Relaxed structures: Fm-3m LaSb(100) on R-3 NaBiO3(0001)

6 cells of LaSb(100) on 5 of NaBiO3(0001), with [01-1] along [10-10]; the film is strained by +4.5% and +0.5% in the plane and −0.4% along its normal. The learned potential PET-MAD placed the film on the substrate, for up to three pairs of terminations. DFT then relaxed up to 6 Å on each side of the interface, with the rest of the substrate held and the rest of the film rigid, and the same atoms of each slab alone.

The interface (40 Bi, 24 La, 40 Na, 120 O and 24 Sb atoms), relaxed in r2SCAN+rVV10:
248
Lattice="0 9.6631 0 -13.9475 -4.8316 0 0 0 44.8" pbc="T T F"
Na -11.159 -0.002 6.855
Na -5.58 -0.002 6.855
Na -8.37 4.829 6.855
Na -2.791 4.829 6.855
Na -0.001 9.661 6.855
O -12.858 -3.023 7.584
O -10.133 -1.851 7.583
O -13.271 0.036 7.583
O -7.692 0.036 7.583
O -2.113 0.036 7.583
O -10.069 1.809 7.584
O -4.49 1.809 7.584
O -12.923 2.981 7.583
O -7.344 2.981 7.583
O -1.765 2.981 7.583
O -10.481 4.868 7.583
O -4.902 4.868 7.583
O -7.279 6.64 7.584
O -1.7 6.64 7.584
O -4.554 7.812 7.583
Bi -8.368 -1.611 8.678
Bi -11.157 3.22 8.678
Bi -5.578 3.22 8.678
Bi 0.001 3.22 8.678
Bi -2.789 8.052 8.678
Bi -11.157 -3.221 8.849
Bi -8.367 1.61 8.849
Bi -2.788 1.61 8.849
Bi -5.578 6.442 8.849
Bi 0.001 6.442 8.849
O -9.373 -2.984 9.954
O -12.257 -1.796 9.954
O -6.678 -1.796 9.954
O -9.052 -0.055 9.955
O -3.473 -0.055 9.955
O -12.163 1.847 9.954
O -6.583 1.847 9.954
O -1.004 1.847 9.954
O -9.467 3.036 9.954
O -3.888 3.036 9.954
O -11.842 4.776 9.955
O -6.263 4.776 9.955
O -0.684 4.776 9.955
O -3.794 6.679 9.954
O -1.099 7.868 9.954
Na -11.159 -0.001 10.972
Na -5.58 -0.001 10.972
Na -0.001 -0.001 10.972
Na -8.37 4.83 10.972
Na -2.791 4.83 10.972
Na -8.368 -1.611 11.844
Na -11.158 3.221 11.844
Na -5.579 3.221 11.844
Na 0 3.221 11.844
Na -2.789 8.053 11.844
O -12.975 -3.474 12.836
O -10.469 -1.521 12.836
O -4.889 -1.521 12.836
O -12.82 0.163 12.836
O -7.241 0.163 12.836
O -1.662 0.163 12.836
O -10.186 1.358 12.836
O -4.606 1.358 12.836
O -13.258 3.31 12.836
O -7.679 3.31 12.836
O -2.1 3.311 12.836
O -10.031 4.995 12.836
O -4.452 4.995 12.836
O -7.396 6.189 12.836
O -1.817 6.189 12.836
Bi -11.158 -3.221 13.847
Bi -8.368 1.61 13.847
Bi -2.789 1.611 13.847
Bi -5.579 6.442 13.847
Bi 0 6.442 13.847
Bi -11.158 0 14.197
Bi -5.579 0 14.197
Bi 0 0 14.197
Bi -8.368 4.832 14.197
Bi -2.789 4.832 14.197
O -11.848 -1.7 15.208
O -6.269 -1.7 15.208
O -9.341 0.253 15.208
O -3.762 0.253 15.208
O -12.286 1.447 15.208
O -6.707 1.447 15.208
O -1.127 1.447 15.208
O -9.058 3.132 15.208
O -3.479 3.132 15.208
O -12.131 5.084 15.208
O -6.552 5.084 15.208
O -0.973 5.084 15.208
O -9.496 6.279 15.208
O -3.917 6.279 15.208
O -0.69 7.963 15.208
Na -8.368 -1.611 16.2
Na -11.158 3.221 16.2
Na -5.579 3.221 16.2
Na 0 3.221 16.2
Na -2.789 8.053 16.2
Na -11.158 -3.221 17.054
Na -8.368 1.61 17.054
Na -2.789 1.611 17.054
Na -5.579 6.442 17.054
Na 0 6.442 17.054
O -13.258 -3.132 18.046
O -10.031 -1.447 18.046
O -4.452 -1.447 18.046
O -12.975 -0.253 18.046
O -7.396 -0.253 18.046
O -1.817 -0.253 18.046
O -10.469 1.7 18.046
O -4.889 1.7 18.046
O -12.82 3.384 18.046
O -7.241 3.385 18.046
O -1.662 3.385 18.046
O -10.186 4.579 18.046
O -4.606 4.579 18.046
O -7.679 6.531 18.046
O -2.1 6.532 18.046
Bi -11.158 0 19.057
Bi -5.579 0 19.057
Bi 0 0 19.057
Bi -8.368 4.832 19.057
Bi -2.789 4.832 19.057
Bi -8.368 -1.611 19.408
Bi -11.158 3.221 19.408
Bi -5.579 3.221 19.408
Bi 0 3.221 19.408
Bi -2.789 8.053 19.408
O -12.131 -1.358 20.418
O -6.552 -1.358 20.418
O -9.496 -0.163 20.418
O -3.917 -0.163 20.418
O -11.848 1.521 20.418
O -6.269 1.521 20.418
O -0.69 1.521 20.418
O -9.341 3.474 20.418
O -3.762 3.474 20.418
O -12.286 4.668 20.418
O -6.707 4.668 20.418
O -1.127 4.668 20.418
O -9.058 6.353 20.418
O -3.479 6.353 20.418
O -0.973 8.305 20.418
Na -8.363 1.68 21.312
Na -11.095 -3.232 21.384
Na -13.872 1.618 21.425
Na -2.852 1.62 21.36
Na -5.659 6.359 21.511
Na -11.162 0.012 22.094
Na -5.658 0.06 22.128
Na -13.74 4.68 22.223
Na -8.516 4.756 22.181
Na -2.88 4.839 22.17
Bi -13.944 -1.774 22.791
Bi -2.946 8.421 23.192
O -1.639 0.666 23.344
O -7.769 3.053 23.346
O -10.725 -1.96 23.386
O -13.203 0.124 23.378
O -10.292 1.607 23.407
O -4.7 4.683 23.423
O -5.006 7.828 23.366
O -4.248 1.602 23.464
O -7.252 5.997 23.648
O -7.164 0.344 23.68
O -13.371 3.024 23.761
O -10.561 4.758 23.777
O -13.077 -3.376 23.892
Bi -8.404 -1.771 23.872
O -1.736 3.44 23.924
O -2.061 6.565 23.878
Bi -5.611 3.053 24.234
Bi -8.556 1.545 24.49
Bi -11.387 3.104 24.677
Na -11.388 -0.133 24.804
Bi -5.567 6.418 24.826
Bi -2.586 1.723 24.861
Bi -0.276 6.24 24.889
Bi -11.306 -3.205 24.957
Na -2.982 4.903 25.009
O -3.266 -0.446 25.248
Na -0.172 -0.022 25.192
Na -8.404 4.784 25.169
O -9.298 -0.15 25.425
Na -5.627 0.018 25.385
O -9.37 -2.913 25.673
O -6.945 -1.792 25.668
O -3.991 2.918 25.904
O -9.06 2.832 26.031
O -12.106 -1.735 26.145
O -11.937 4.824 26.237
O -1.331 1.492 26.454
O -0.561 7.93 26.663
O -1.767 4.472 26.877
O -7.147 0.712 27.152
O -3.776 6.495 27.185
La -8.416 -1.24 27.271
O -6.405 4.436 27.284
La -13.888 -1.354 27.418
La -2.702 8.373 27.355
La -3.829 4.349 27.815
La -12.71 3.359 27.94
O -12.591 1.027 27.973
La -7.808 2.56 27.972
Sb -6.835 5.567 29.01
Sb -10.776 0.87 29.067
Sb -4.896 0.97 29.272
Sb -9.775 5.657 29.294
Sb -0.641 0.954 29.48
Sb -1.219 5.874 29.689
La -10.691 -1.338 31.531
La -6.008 -1.314 31.497
Sb -8.358 0.975 31.544
Sb -3.652 5.81 31.492
La -10.639 3.235 31.591
La -6.043 3.356 31.583
Sb -12.832 -3.906 31.697
La -1.377 3.269 31.691
La -1.401 8.383 31.731
Sb -13.176 1.007 31.766
Sb -3.764 1.025 31.84
Sb -8.401 5.876 31.782
La -13.042 -3.85 34.913
Sb -10.73 -1.436 34.861
Sb -6.081 -1.436 34.861
La -13.042 0.981 34.913
La -8.393 0.981 34.913
La -3.744 0.981 34.913
Sb -10.73 3.396 34.861
Sb -6.081 3.396 34.861
Sb -1.432 3.396 34.861
La -8.393 5.813 34.913
La -3.744 5.813 34.913
Sb -1.432 8.227 34.861
La -10.723 -1.428 37.995
La -6.074 -1.428 37.995
La -10.723 3.404 37.995
La -6.074 3.404 37.995
La -1.425 3.404 37.995
La -1.425 8.235 37.995
Sb -13.054 -3.85 38.163
Sb -13.054 0.981 38.163
Sb -8.405 0.981 38.163
Sb -3.756 0.981 38.163
Sb -8.405 5.813 38.163
Sb -3.756 5.813 38.163

The strained slab of Fm-3m LaSb(100) alone (24 La and 24 Sb atoms), relaxed in r2SCAN+rVV10:
48
Lattice="0 9.6631 0 -13.9475 -4.8316 0 0 0 23.04" pbc="T T F"
Sb -10.575 -1.451 6.618
Sb -5.926 -1.451 6.618
Sb -10.576 3.381 6.618
Sb -5.926 3.381 6.618
Sb -1.277 3.38 6.618
Sb -1.277 8.212 6.618
La -12.897 -3.864 6.759
La -12.897 0.968 6.759
La -8.247 0.968 6.759
La -3.599 0.968 6.759
La -8.248 5.8 6.759
La -3.599 5.799 6.759
Sb -12.898 -3.868 9.919
La -10.571 -1.452 9.874
La -5.922 -1.453 9.874
Sb -12.898 0.964 9.919
Sb -8.248 0.964 9.92
Sb -3.599 0.964 9.92
La -10.571 3.379 9.874
La -5.922 3.379 9.874
La -1.273 3.379 9.874
Sb -8.249 5.795 9.92
Sb -3.599 5.795 9.92
La -1.273 8.211 9.874
Sb -10.575 -1.46 13.121
Sb -5.926 -1.46 13.121
Sb -10.575 3.371 13.121
Sb -5.926 3.371 13.121
Sb -1.277 3.371 13.121
Sb -1.277 8.203 13.121
La -12.888 -3.875 13.173
La -12.888 0.957 13.173
La -8.239 0.957 13.173
La -3.59 0.957 13.173
La -8.239 5.788 13.173
La -3.59 5.788 13.173
La -10.569 -1.452 16.255
La -5.919 -1.452 16.255
La -10.569 3.379 16.255
La -5.919 3.379 16.255
La -1.27 3.379 16.255
La -1.27 8.211 16.255
Sb -12.9 -3.874 16.422
Sb -12.9 0.957 16.422
Sb -8.251 0.957 16.422
Sb -3.601 0.957 16.422
Sb -8.251 5.789 16.422
Sb -3.601 5.789 16.422
